Relaxed point defects in Ac4TeO5 (P-3m1)

Each is one defect in a periodic cell, named by the atoms that it adds and removes. Nearby atoms may have rearranged, and its site needn't be the most stable one. Unless it was free, the lattice is the bulk crystal's, which may come from another functional.

O in place of one Ac atom (Ac27O36Te7, charge -3), loosely relaxed in r2SCAN:
70
Lattice="-8.4015 -7.2759 0 -10.5019 3.638 0 0 0 -14.0714" pbc="T T T"
O -10.81 -3.502 -13.975
O -6.04 -3.449 -13.971
O -12.608 -0.003 -13.994
O -10.478 3.31 -13.973
Ac -8.41 -4.854 -12.606
Ac -12.589 -4.823 -12.639
Ac -10.569 -1.268 -12.616
Ac -6.297 -1.25 -12.638
Ac -2.033 -1.241 -12.617
Ac -14.727 -1.138 -12.617
Ac -8.446 2.431 -12.639
O -10.489 -6.055 -11.988
O -8.41 -2.453 -11.983
O -16.831 -2.414 -11.984
O -6.309 1.21 -12.017
O -12.679 -2.422 -11.902
O -4.168 -2.369 -11.905
O -10.479 1.148 -11.904
O -12.608 -4.871 -10.147
O -8.41 -4.854 -10.121
O -10.522 -1.26 -10.117
O -14.744 -1.18 -10.12
O -6.327 -1.212 -10.146
O -2.061 -1.202 -10.12
O -8.396 2.435 -10.146
Ac -6.312 1.207 -9.509
Ac -10.495 -6.063 -9.439
Ac -16.821 -2.416 -9.438
Ac -12.621 -2.438 -9.438
Ac -8.418 -2.444 -9.435
Ac -4.213 -2.413 -9.44
Ac -10.495 1.205 -9.438
Te -8.416 -7.268 -7.089
Te -14.732 -3.664 -7.132
Te -10.5 -3.647 -7.089
Te -6.324 -3.65 -7.099
Te -12.61 0 -7.118
Te -8.378 -0.015 -7.128
Te -4.216 0.025 -7.133
Ac -12.618 -4.837 -4.712
Ac -14.733 -1.21 -4.714
Ac -10.504 -1.238 -4.714
Ac -6.291 -1.219 -4.712
Ac -2.093 -1.2 -4.715
Ac -8.421 2.406 -4.708
O -12.632 -2.407 -4.033
O -4.181 -2.423 -4.031
O -10.521 1.182 -4.031
O -6.308 1.208 -4.032
O -10.981 -6.322 -3.915
O -16.355 -2.709 -3.911
O -8.396 -1.897 -3.915
O -8.413 -4.864 -2.467
O -12.658 -4.804 -2.153
O -6.246 -1.2 -2.153
O -2.05 -1.255 -2.143
O -10.574 -1.246 -2.146
O -14.708 -1.146 -2.141
O -8.427 2.356 -2.149
Ac -10.616 -6.119 -1.596
Ac -16.715 -2.493 -1.593
Ac -8.404 -2.312 -1.596
Ac -12.644 -2.425 -1.531
Ac -4.19 -2.399 -1.531
Ac -10.493 1.178 -1.529
Ac -6.307 1.207 -1.545
O -8.41 -4.851 -0.974
O -14.785 -3.615 -0.106
O -8.397 -0.083 -0.115
O -4.155 0.048 -0.115

O in place of one Ac atom (Ac27O36Te7, charge -5), relaxed in r2SCAN:
70
Lattice="-8.4015 -7.2759 0 -10.5019 3.638 0 0 0 -14.0714" pbc="T T T"
O -14.643 -3.647 -14.051
O -8.335 -0.061 -14.056
O -4.234 0.016 -14.017
O -10.485 3.449 -14.016
O -10.731 -3.403 -13.889
O -6.118 -3.394 -13.876
O -12.679 -0.024 -13.945
Ac -8.397 -4.76 -12.762
Ac -12.568 -4.776 -12.673
Ac -2.088 -1.184 -12.661
Ac -8.397 2.461 -12.682
Ac -10.564 -1.194 -12.629
Ac -6.279 -1.176 -12.618
Ac -14.734 -1.136 -12.643
O -10.455 -6.016 -12.013
O -16.846 -2.389 -12.013
O -8.421 -2.402 -11.952
O -12.664 -2.372 -11.868
O -4.155 -2.362 -11.87
O -10.485 1.241 -11.935
O -6.3 1.276 -11.946
O -12.583 -4.822 -10.152
O -8.402 -4.796 -10.154
O -8.392 2.472 -10.17
O -14.75 -1.162 -10.123
O -10.519 -1.184 -10.114
O -6.31 -1.167 -10.112
O -2.075 -1.165 -10.146
Ac -10.476 -6.021 -9.501
Ac -16.838 -2.372 -9.492
Ac -8.417 -2.404 -9.459
Ac -10.49 1.267 -9.471
Ac -6.292 1.263 -9.492
Ac -12.619 -2.395 -9.439
Ac -4.209 -2.388 -9.433
Te -8.412 -7.203 -7.156
Te -14.758 -3.602 -7.155
Te -10.49 -3.659 -7.134
Te -6.349 -3.617 -7.108
Te -12.559 0.049 -7.121
Te -8.4 0.042 -7.122
Te -4.18 0.044 -7.144
Ac -12.688 -4.792 -4.724
Ac -10.459 -1.299 -4.714
Ac -6.279 -1.179 -4.706
Ac -14.679 -1.133 -4.729
Ac -1.963 -1.111 -4.65
Ac -8.55 2.504 -4.645
O -10.519 1.016 -4.088
O -11.058 -6.269 -3.987
O -16.245 -2.662 -3.985
O -12.623 -2.361 -4.039
O -4.181 -2.375 -4.042
O -6.313 1.238 -4.047
O -8.357 -2.032 -3.895
O -8.392 -7.26 -3.022
O -12.582 -4.739 -2.154
O -6.242 -1.157 -2.167
O -10.568 -1.198 -2.119
O -14.74 -1.14 -2.132
O -2.201 -1.328 -2.037
O -8.265 2.282 -2.05
Ac -10.306 -6.148 -1.76
Ac -16.973 -2.533 -1.751
Ac -10.496 1.363 -1.629
Ac -12.658 -2.374 -1.534
Ac -4.25 -2.431 -1.52
Ac -8.409 -2.221 -1.527
Ac -6.177 1.238 -1.54
O -8.394 -4.667 -1.334

O in place of one Ac atom (Ac27O36Te7, charge -2, atomic moments summing to 0.6 μB), loosely relaxed in r2SCAN:
70
Lattice="-8.4015 -7.2759 0 -10.5019 3.638 0 0 0 -14.0714" pbc="T T T"
O -6.104 -3.483 -13.983
O -12.612 -0.016 -13.969
O -10.705 -3.565 -13.869
O -10.531 3.366 -13.899
Ac -8.472 -4.877 -12.695
Ac -12.589 -4.846 -12.577
Ac -10.539 -1.274 -12.559
Ac -14.742 -1.176 -12.573
Ac -6.309 -1.229 -12.599
Ac -8.482 2.432 -12.559
Ac -2.069 -1.263 -12.549
O -6.327 1.235 -11.965
O -10.525 -6.092 -11.937
O -8.392 -2.472 -11.949
O -16.86 -2.399 -11.942
O -12.67 -2.438 -11.879
O -4.217 -2.415 -11.852
O -10.498 1.14 -11.84
O -12.616 -4.871 -10.07
O -8.499 -4.89 -10.089
O -10.532 -1.278 -10.064
O -14.702 -1.247 -10.087
O -2.099 -1.248 -10.056
O -6.342 -1.148 -10.12
O -8.438 2.431 -10.078
Ac -8.378 -2.472 -9.456
Ac -10.523 -6.119 -9.428
Ac -4.29 -2.465 -9.394
Ac -16.863 -2.36 -9.418
Ac -12.626 -2.441 -9.415
Ac -10.522 1.178 -9.373
Ac -6.346 1.228 -9.449
O -6.315 -3.623 -8.422
Te -4.271 -0.034 -7.052
Te -10.544 3.589 -7.065
Te -10.408 -3.755 -6.984
Te -14.729 -3.627 -7.028
Te -12.686 -0.055 -7.026
Te -8.397 -0.06 -7.024
Te -6.948 -3.875 -6.53
Ac -12.617 -4.866 -4.578
Ac -10.482 -1.267 -4.598
Ac -14.714 -1.228 -4.557
Ac -2.101 -1.215 -4.629
Ac -8.455 2.453 -4.617
Ac -6.31 -1.157 -4.545
O -10.512 1.15 -3.959
O -12.623 -2.433 -3.93
O -4.22 -2.421 -3.946
O -8.376 -2.128 -3.85
O -6.34 1.265 -3.915
O -10.882 -6.282 -3.844
O -16.522 -2.592 -3.843
O -10.549 -1.283 -2.072
O -2.052 -1.274 -2.09
O -14.696 -1.164 -2.064
O -6.267 -1.166 -2.05
O -8.463 2.38 -2.073
O -12.649 -4.818 -2.044
Ac -10.571 -6.132 -1.495
Ac -16.774 -2.456 -1.486
Ac -8.386 -2.402 -1.485
Ac -12.642 -2.429 -1.422
Ac -4.195 -2.399 -1.438
Ac -10.51 1.149 -1.446
Ac -6.339 1.251 -1.422
O -8.429 -4.879 -1.341
O -14.788 -3.606 -0.049
O -8.436 -0.073 -0.005
O -4.148 0.008 -0.01

Te in place of one Ac atom (Ac27O35Te8, charge +1), loosely relaxed in r2SCAN:
70
Lattice="-8.4015 -7.2759 0 -10.5019 3.638 0 0 0 -14.0714" pbc="T T T"
O -8.401 -0.126 -13.975
O -12.566 0.069 -14.002
O -4.171 0.002 -13.942
O -10.205 -3.815 -13.657
Ac -12.712 -4.843 -12.605
Ac -14.727 -1.179 -12.598
Ac -6.264 -1.22 -12.614
Ac -2.101 -1.228 -12.608
Ac -10.559 -1.125 -12.605
Ac -8.436 2.418 -12.59
Te -8.85 -4.595 -12.388
O -10.337 -5.842 -11.952
O -12.606 -2.421 -11.982
O -8.511 -2.688 -11.95
O -16.629 -2.534 -11.942
O -4.196 -2.408 -11.888
O -10.533 1.221 -11.889
O -6.329 1.21 -11.931
O -8.535 -4.778 -10.352
O -12.618 -4.878 -10.123
O -14.694 -1.194 -10.101
O -10.486 -1.201 -10.119
O -6.382 -1.234 -10.122
O -2.133 -1.123 -10.106
O -8.434 2.414 -10.091
Ac -16.808 -2.421 -9.542
Ac -12.618 -2.418 -9.445
Ac -8.429 -2.377 -9.355
Ac -4.218 -2.419 -9.409
Ac -10.532 1.238 -9.397
Ac -6.347 1.208 -9.419
Ac -10.558 -6.059 -9.35
Te -8.392 -7.237 -7.056
Te -6.342 -3.662 -7.066
Te -14.724 -3.636 -7.067
Te -10.527 -3.63 -7.032
Te -12.613 -0.03 -7.038
Te -8.44 0.028 -7.013
Te -4.222 0.022 -7.038
Ac -14.745 -1.225 -4.673
Ac -6.316 -1.191 -4.682
Ac -2.106 -1.234 -4.698
Ac -12.577 -4.852 -4.639
Ac -8.402 -4.845 -4.645
Ac -10.501 -1.237 -4.611
Ac -8.403 2.447 -4.637
O -10.483 -6.087 -3.989
O -12.643 -2.429 -3.97
O -8.382 -2.418 -3.971
O -4.241 -2.446 -4.039
O -10.491 1.181 -3.999
O -6.276 1.269 -3.982
O -16.835 -2.422 -3.931
O -2.115 -1.237 -2.221
O -6.29 -1.141 -2.188
O -8.407 -4.855 -2.141
O -12.517 -4.839 -2.075
O -10.517 -1.334 -2.058
O -14.724 -1.239 -2.138
O -8.379 2.431 -2.116
Ac -10.413 -6.16 -1.48
Ac -12.704 -2.413 -1.515
Ac -8.296 -2.433 -1.456
Ac -4.23 -2.427 -1.538
Ac -10.514 1.208 -1.51
Ac -6.282 1.257 -1.505
Ac -16.877 -2.404 -1.405
O -10.607 3.376 -0.17
O -6.13 -3.419 -0.149
O -14.613 -3.694 -0.038

Te in place of one Ac atom (Ac27O35Te8, charge -1), loosely relaxed in r2SCAN:
70
Lattice="-8.4015 -7.2759 0 -10.5019 3.638 0 0 0 -14.0714" pbc="T T T"
O -10.535 -3.653 -13.964
O -12.548 0.028 -13.991
Ac -12.752 -4.812 -12.566
Ac -2.075 -1.255 -12.604
Ac -6.24 -1.213 -12.604
Ac -14.751 -1.143 -12.586
Ac -10.619 -1.141 -12.563
Ac -8.453 2.412 -12.581
Te -9.372 -4.303 -12.227
O -10.586 -6.111 -12.077
O -8.396 -2.316 -12.067
O -16.534 -2.586 -11.928
O -12.686 -2.385 -11.93
O -4.176 -2.39 -11.867
O -10.526 1.202 -11.863
O -6.342 1.201 -11.903
O -12.668 -4.87 -10.079
O -8.407 -4.854 -10.092
O -14.693 -1.153 -10.065
O -10.533 -1.184 -10.077
O -6.333 -1.236 -10.077
O -2.098 -1.154 -10.078
O -8.445 2.382 -10.057
Ac -16.809 -2.424 -9.538
Ac -8.433 -2.424 -9.451
Ac -10.527 -6.035 -9.439
Ac -12.621 -2.425 -9.428
Ac -4.203 -2.408 -9.391
Ac -10.53 1.231 -9.372
Ac -6.351 1.195 -9.399
Te -6.322 -3.658 -7.058
Te -8.4 -7.24 -7.045
Te -14.708 -3.632 -7.041
Te -10.504 -3.644 -7.038
Te -12.608 -0.03 -7.008
Te -8.426 -0.021 -7.027
Te -4.19 0.015 -7.035
Ac -6.302 -1.218 -4.676
Ac -2.076 -1.226 -4.661
Ac -8.383 2.444 -4.658
Ac -12.559 -4.874 -4.629
Ac -8.39 -4.854 -4.625
Ac -10.481 -1.254 -4.603
Ac -14.718 -1.232 -4.64
O -10.456 -6.086 -3.96
O -12.611 -2.452 -3.975
O -8.375 -2.447 -3.954
O -4.204 -2.445 -4.036
O -10.465 1.178 -4.02
O -6.272 1.23 -4.014
O -16.814 -2.409 -3.937
O -6.306 -1.198 -2.219
O -2.076 -1.215 -2.199
O -8.357 2.465 -2.195
O -12.51 -4.879 -2.13
O -8.386 -4.866 -2.122
O -14.69 -1.261 -2.137
O -10.483 -1.324 -2.104
Ac -12.633 -2.473 -1.493
Ac -4.209 -2.411 -1.529
Ac -10.441 1.196 -1.515
Ac -6.292 1.214 -1.507
Ac -10.409 -6.135 -1.418
Ac -8.304 -2.454 -1.406
Ac -16.84 -2.42 -1.397
O -6.044 -3.415 -0.152
O -10.502 3.303 -0.158
O -14.599 -3.734 -0.086
O -8.358 0.051 -0.09
O -4.262 -0.066 -0.021

Te in place of one Ac atom (Ac27O35Te8, charge -3), relaxed in r2SCAN:
70
Lattice="-8.4015 -7.2759 0 -10.5019 3.638 0 0 0 -14.0714" pbc="T T T"
O -10.594 -3.588 -13.916
O -6.218 -3.502 -13.87
O -10.486 3.529 -13.845
Ac -8.412 -4.849 -12.758
Ac -12.567 -4.797 -12.668
Ac -10.505 -1.268 -12.632
Ac -6.364 -1.24 -12.628
Ac -14.748 -1.117 -12.633
Ac -2.026 -1.149 -12.618
Ac -8.454 2.479 -12.643
O -16.806 -2.391 -11.963
O -6.313 1.252 -12.023
O -10.52 -6.025 -11.948
O -12.658 -2.389 -11.942
O -8.42 -2.439 -11.915
O -4.156 -2.32 -11.941
O -10.491 1.174 -11.923
O -12.61 -4.815 -10.163
O -8.419 -4.846 -10.149
O -10.528 -1.182 -10.112
O -6.335 -1.179 -10.145
O -14.74 -1.131 -10.141
O -2.013 -1.142 -10.086
O -8.449 2.474 -10.131
Ac -10.515 -5.989 -9.466
Ac -12.635 -2.389 -9.459
Ac -16.82 -2.347 -9.496
Ac -4.204 -2.349 -9.456
Ac -10.492 1.208 -9.468
Ac -6.314 1.245 -9.524
Ac -8.425 -2.437 -9.434
Te -14.794 -3.61 -7.179
Te -6.293 -3.599 -7.164
Te -10.564 -3.638 -7.111
Te -12.606 0.066 -7.104
Te -8.376 0.058 -7.125
Te -4.214 0.074 -7.142
Te -8.381 -7.018 -6.839
Ac -14.732 -1.243 -4.695
Ac -10.453 -1.248 -4.713
Ac -6.229 -1.245 -4.683
Ac -12.838 -4.746 -4.639
Ac -2.125 -1.191 -4.644
Ac -8.395 2.347 -4.607
Te -8.231 -5.621 -4.327
O -4.147 -2.471 -3.983
O -12.582 -2.265 -4.026
O -10.525 1.124 -3.97
O -6.373 1.094 -3.989
O -8.341 -1.934 -3.901
O -3.149 0.747 -3.805
O -15.368 -3.283 -3.649
O -12.677 -4.692 -2.057
O -10.548 -1.294 -2.1
O -6.22 -1.203 -2.076
O -2.016 -1.243 -2.076
O -14.776 -1.047 -2.081
O -8.478 2.268 -2
Ac -10.611 -6.073 -1.661
O -8.342 -4.884 -1.671
Ac -16.655 -2.563 -1.613
Ac -8.372 -2.393 -1.588
Ac -12.707 -2.33 -1.548
Ac -4.153 -2.344 -1.488
Ac -10.535 1.1 -1.497
Ac -6.28 1.208 -1.526
O -14.833 -3.526 -0.051
O -4.084 0.138 -0.113
O -8.41 -0.17 -0.003
O -12.613 0.005 -0.016

Te in place of one Ac atom (Ac27O35Te8, charge -5), relaxed in r2SCAN:
70
Lattice="-8.4015 -7.2759 0 -10.5019 3.638 0 0 0 -14.0714" pbc="T T T"
O -12.633 -0.042 -14.002
O -10.813 -3.542 -13.908
O -6.037 -3.47 -13.91
O -10.472 3.236 -13.948
Ac -12.56 -4.885 -12.656
Ac -8.396 -4.869 -12.686
Ac -6.248 -1.251 -12.657
Ac -8.441 2.393 -12.673
Ac -10.6 -1.296 -12.629
Ac -14.753 -1.176 -12.632
Ac -2.018 -1.236 -12.642
O -10.468 -6.082 -11.959
O -16.827 -2.451 -11.976
O -8.401 -2.438 -12.036
O -6.295 1.194 -12.012
O -12.699 -2.451 -11.915
O -4.14 -2.39 -11.912
O -10.488 1.105 -11.9
O -12.6 -4.908 -10.159
O -6.29 -1.225 -10.181
O -8.397 2.386 -10.155
O -8.401 -4.876 -10.094
O -10.539 -1.293 -10.148
O -14.741 -1.202 -10.142
O -2.033 -1.225 -10.122
Ac -12.638 -2.471 -9.46
Ac -8.403 -2.48 -9.499
Ac -16.827 -2.444 -9.456
Ac -4.177 -2.433 -9.461
Ac -10.487 1.17 -9.451
Ac -6.303 1.186 -9.525
Ac -10.471 -6.086 -9.436
Te -10.516 -3.65 -7.187
Te -6.266 -3.641 -7.221
Te -8.372 -0.105 -7.168
Te -14.737 -3.704 -7.129
Te -12.59 -0.066 -7.088
Te -4.248 -0.013 -7.115
Te -10.476 3.595 -7.077
Ac -12.56 -4.809 -4.707
Ac -14.799 -1.249 -4.716
Ac -2.138 -1.228 -4.723
Ac -8.391 2.161 -4.656
Ac -10.418 -1.268 -4.625
Ac -6.354 -1.246 -4.631
Te -8.275 -4.084 -4.125
O -12.64 -2.362 -4.015
O -4.194 -2.44 -4.013
O -10.663 1.165 -4.04
O -6.147 1.214 -4.044
O -16.17 -2.948 -3.91
O -2.642 0.891 -3.896
O -8.389 -0.548 -3.563
O -12.649 -4.808 -2.115
O -2.026 -1.255 -2.098
O -14.748 -1.153 -2.139
O -8.473 2.341 -2.125
O -10.612 -1.351 -2.032
O -6.168 -1.24 -2.015
Ac -16.803 -2.467 -1.661
Ac -10.538 -6.066 -1.609
Ac -10.476 1.105 -1.563
Ac -6.347 1.187 -1.593
Ac -12.708 -2.456 -1.521
Ac -4.137 -2.431 -1.521
Ac -8.381 -2.283 -1.473
O -8.417 -4.915 -0.989
O -14.844 -3.618 -0.113
O -8.378 -0.023 -0.06
O -4.083 0.066 -0.007

Te in place of one Ac atom (Ac27O35Te8, charge -4, atomic moments summing to 0.6 μB), relaxed in r2SCAN:
70
Lattice="-8.4015 -7.2759 0 -10.5019 3.638 0 0 0 -14.0714" pbc="T T T"
O -12.624 -0.047 -14.01
O -10.494 3.284 -13.956
O -10.816 -3.55 -13.879
O -6.062 -3.474 -13.912
Ac -8.409 -4.856 -12.744
Ac -8.462 2.406 -12.665
Ac -12.569 -4.882 -12.632
Ac -10.607 -1.306 -12.621
Ac -6.265 -1.259 -12.646
Ac -14.769 -1.177 -12.618
Ac -2.035 -1.237 -12.625
O -10.467 -6.081 -11.961
O -16.847 -2.45 -11.985
O -8.412 -2.446 -12.024
O -6.32 1.191 -12.005
O -12.722 -2.446 -11.895
O -4.156 -2.399 -11.891
O -10.495 1.113 -11.899
O -6.307 -1.247 -10.154
O -8.42 2.398 -10.153
O -12.608 -4.91 -10.144
O -8.406 -4.872 -10.113
O -10.55 -1.299 -10.136
O -14.783 -1.191 -10.105
O -2.078 -1.243 -10.105
Ac -16.849 -2.455 -9.465
Ac -8.431 -2.481 -9.511
Ac -6.32 1.187 -9.515
Ac -10.477 -6.083 -9.44
Ac -12.655 -2.475 -9.439
Ac -4.203 -2.431 -9.448
Ac -10.505 1.163 -9.442
Te -10.514 -3.657 -7.181
Te -8.377 -0.1 -7.183
Te -14.758 -3.709 -7.136
Te -6.365 -3.666 -7.077
Te -12.615 -0.044 -7.094
Te -4.237 -0.009 -7.111
Te -10.47 3.601 -7.099
Ac -12.565 -4.789 -4.701
Ac -14.771 -1.248 -4.684
Ac -10.438 -1.247 -4.662
Ac -2.111 -1.19 -4.714
Ac -8.386 2.162 -4.654
Ac -6.287 -1.193 -4.639
Te -7.99 -4.188 -4.241
O -12.619 -2.364 -4.01
O -4.151 -2.42 -4.009
O -10.66 1.153 -4.037
O -6.143 1.226 -4.034
O -10.957 -6.305 -3.89
O -16.076 -3.005 -3.868
O -8.379 -0.623 -3.607
O -12.643 -4.804 -2.106
O -10.6 -1.37 -2.07
O -14.738 -1.154 -2.122
O -2.03 -1.246 -2.101
O -8.489 2.314 -2.106
O -6.142 -1.208 -2.038
Ac -16.777 -2.496 -1.658
Ac -10.569 -6.09 -1.574
Ac -8.353 -2.229 -1.553
Ac -10.501 1.097 -1.556
Ac -6.333 1.213 -1.575
Ac -12.701 -2.45 -1.513
Ac -4.133 -2.432 -1.522
O -8.44 -4.856 -1.151
O -14.859 -3.622 -0.118
O -8.382 -0.085 -0.09
O -4.087 0.06 -0.006

Ac in place of one O atom (Ac29O34Te7, charge +1, atomic moments summing to 0.7 μB), loosely relaxed in r2SCAN:
70
Lattice="-8.4015 -7.2759 0 -10.5019 3.638 0 0 0 -14.0714" pbc="T T T"
O -12.599 0.005 -14.061
Ac -12.643 -4.825 -12.676
Ac -14.674 -1.208 -12.694
Ac -10.533 -1.175 -12.7
Ac -6.257 -1.187 -12.68
Ac -2.119 -1.245 -12.695
Ac -8.403 2.38 -12.676
Ac -8.4 -4.85 -12.559
O -10.572 -6.097 -12.004
O -16.74 -2.469 -12.001
O -4.219 -2.452 -12.031
O -12.575 -2.424 -12.034
O -8.401 -2.34 -12.015
O -10.518 1.245 -12.03
O -6.301 1.213 -12.016
O -12.703 -4.836 -10.184
O -14.586 -1.256 -10.206
O -2.205 -1.293 -10.205
O -10.533 -1.079 -10.213
O -6.242 -1.127 -10.187
O -8.367 2.337 -10.186
Ac -10.814 -6.24 -9.616
Ac -16.498 -2.607 -9.609
Ac -8.407 -2.055 -9.633
Ac -4.252 -2.503 -9.52
Ac -12.517 -2.423 -9.522
Ac -10.549 1.299 -9.521
Ac -6.302 1.214 -9.437
Ac -8.41 -4.832 -8.042
Te -12.607 0.009 -7.062
Te -14.683 -3.639 -7.007
Te -8.411 0.012 -7.01
Te -4.215 -0.016 -7.008
Te -10.776 -3.485 -6.913
Te -6.009 -3.497 -6.903
Te -10.492 3.35 -6.903
Ac -12.612 -4.888 -4.574
Ac -14.659 -1.247 -4.578
Ac -10.495 -1.168 -4.583
Ac -6.323 -1.192 -4.576
Ac -2.142 -1.232 -4.589
Ac -8.366 2.428 -4.576
Ac -8.398 -4.853 -4.485
O -10.488 -6.074 -3.932
O -16.795 -2.413 -3.926
O -12.578 -2.442 -3.925
O -8.415 -2.431 -3.93
O -4.216 -2.442 -3.93
O -10.502 1.232 -3.931
O -6.3 1.206 -3.916
O -12.595 -4.863 -2.088
O -8.401 -4.851 -2.127
O -14.682 -1.223 -2.079
O -10.504 -1.195 -2.083
O -6.311 -1.223 -2.087
O -2.116 -1.224 -2.088
O -8.399 2.435 -2.092
Ac -12.59 -2.444 -1.47
Ac -4.21 -2.428 -1.475
Ac -10.494 1.227 -1.475
Ac -10.49 -6.066 -1.426
Ac -16.804 -2.419 -1.425
Ac -8.408 -2.434 -1.424
Ac -6.304 1.21 -1.445
O -8.411 -7.198 -0.012
O -14.678 -3.651 -0.033
O -10.437 -3.671 -0.016
O -6.367 -3.693 -0.004
O -8.409 0.038 -0.039
O -4.222 -0.025 -0.027

Ac in place of one O atom (Ac29O34Te7, charge +3), loosely relaxed in r2SCAN:
70
Lattice="-8.4015 -7.2759 0 -10.5019 3.638 0 0 0 -14.0714" pbc="T T T"
O -8.422 -7.239 -14.055
O -6.318 -3.677 -14.064
O -10.469 -3.644 -14.067
O -12.599 0.005 -14.059
Ac -8.406 -4.856 -12.724
Ac -12.651 -4.82 -12.672
Ac -14.692 -1.182 -12.704
Ac -10.542 -1.201 -12.713
Ac -6.25 -1.178 -12.683
Ac -2.085 -1.238 -12.701
Ac -8.404 2.377 -12.67
O -10.514 -6.051 -11.96
O -16.809 -2.434 -11.96
O -12.61 -2.414 -12.015
O -8.389 -2.416 -11.986
O -4.193 -2.42 -12.013
O -10.504 1.208 -12.009
O -6.303 1.216 -11.988
O -12.658 -4.835 -10.167
O -14.672 -1.215 -10.195
O -10.509 -1.17 -10.206
O -6.272 -1.164 -10.174
O -2.124 -1.234 -10.193
O -8.389 2.381 -10.164
Ac -10.786 -6.208 -9.596
Ac -16.54 -2.589 -9.594
Ac -12.603 -2.391 -9.552
Ac -4.182 -2.434 -9.551
Ac -8.393 -2.108 -9.633
Ac -10.528 1.208 -9.542
Ac -6.304 1.219 -9.447
Ac -8.413 -4.81 -7.765
Te -12.606 0.014 -7.079
Te -14.704 -3.648 -7.033
Te -5.935 -3.472 -6.99
Te -10.869 -3.442 -6.99
Te -8.411 -0.013 -7.048
Te -4.211 0.001 -7.033
Te -10.478 3.283 -6.985
Ac -12.621 -4.888 -4.583
Ac -14.651 -1.256 -4.589
Ac -10.495 -1.162 -4.591
Ac -6.317 -1.194 -4.587
Ac -2.149 -1.239 -4.598
Ac -8.366 2.418 -4.585
Ac -8.398 -4.859 -4.342
O -4.22 -2.452 -3.959
O -12.567 -2.444 -3.953
O -10.505 1.238 -3.958
O -10.486 -6.068 -3.925
O -16.805 -2.417 -3.92
O -8.41 -2.444 -3.924
O -6.303 1.202 -3.942
O -12.612 -4.859 -2.104
O -14.672 -1.234 -2.101
O -10.498 -1.185 -2.101
O -6.298 -1.213 -2.104
O -2.127 -1.227 -2.107
O -8.398 2.419 -2.106
O -8.401 -4.855 -2.02
Ac -12.577 -2.438 -1.484
Ac -4.211 -2.445 -1.488
Ac -10.507 1.232 -1.488
Ac -6.305 1.208 -1.458
Ac -10.553 -6.095 -1.432
Ac -16.75 -2.457 -1.43
Ac -8.399 -2.373 -1.428
O -14.714 -3.643 -0.015
O -8.393 0 -0.021
O -4.2 0.009 -0.014

Ac in place of one O atom (Ac29O34Te7, charge +5), loosely relaxed in r2SCAN:
70
Lattice="-8.4015 -7.2759 0 -10.5019 3.638 0 0 0 -14.0714" pbc="T T T"
O -14.553 -3.783 -13.989
O -4.399 -0.054 -13.983
O -8.355 0.202 -13.984
O -12.603 0.005 -13.755
Ac -8.401 -4.849 -12.656
Ac -2.209 -1.346 -12.488
Ac -14.531 -1.237 -12.491
Ac -10.564 -1.05 -12.487
Ac -12.707 -4.884 -12.41
Ac -6.278 -1.104 -12.412
Ac -8.323 2.352 -12.41
O -10.53 -6.092 -12.114
O -16.762 -2.435 -12.121
O -8.413 -2.383 -12.115
O -12.517 -2.476 -11.914
O -4.288 -2.472 -11.912
O -10.501 1.311 -11.907
O -6.303 1.215 -11.73
O -8.401 -4.851 -10.117
O -14.675 -1.225 -10.089
O -10.506 -1.184 -10.085
O -2.127 -1.232 -10.085
O -12.603 -4.863 -10.006
O -6.313 -1.203 -10.008
O -8.392 2.432 -10.006
Ac -10.492 -6.073 -9.451
Ac -16.801 -2.41 -9.449
Ac -12.624 -2.41 -9.352
Ac -8.413 -2.431 -9.449
Ac -4.181 -2.416 -9.352
Ac -10.505 1.188 -9.35
Ac -6.303 1.214 -9.193
Te -6.167 -3.57 -7.115
Te -10.639 -3.55 -7.125
Te -10.508 3.476 -7.128
Te -14.726 -3.592 -6.949
Te -12.597 0 -6.927
Te -8.438 -0.047 -6.945
Te -4.14 -0.001 -6.945
Ac -8.396 -4.849 -5.472
Ac -12.572 -4.859 -4.63
Ac -14.702 -1.234 -4.583
Ac -10.486 -1.202 -4.582
Ac -6.323 -1.239 -4.63
Ac -2.117 -1.205 -4.586
Ac -8.41 2.457 -4.629
O -6.303 1.211 -3.998
O -4.259 -2.485 -3.918
O -12.522 -2.45 -3.917
O -10.522 1.291 -3.919
O -10.194 -5.944 -3.797
O -8.456 -2.748 -3.789
O -17.055 -2.217 -3.788
Ac -8.403 -4.851 -2.342
O -12.637 -4.883 -2.134
O -6.307 -1.169 -2.132
O -8.36 2.409 -2.132
O -14.523 -1.318 -2.036
O -2.28 -1.313 -2.042
O -10.502 -1.007 -2.033
Ac -4.352 -2.559 -1.493
Ac -12.412 -2.495 -1.492
Ac -6.302 1.213 -1.516
Ac -10.542 1.411 -1.494
Ac -10.982 -6.352 -1.171
Ac -16.315 -2.698 -1.17
Ac -8.409 -1.865 -1.171
O -8.428 -6.73 -0.644
O -10.012 -3.892 -0.649
O -6.765 -3.933 -0.644
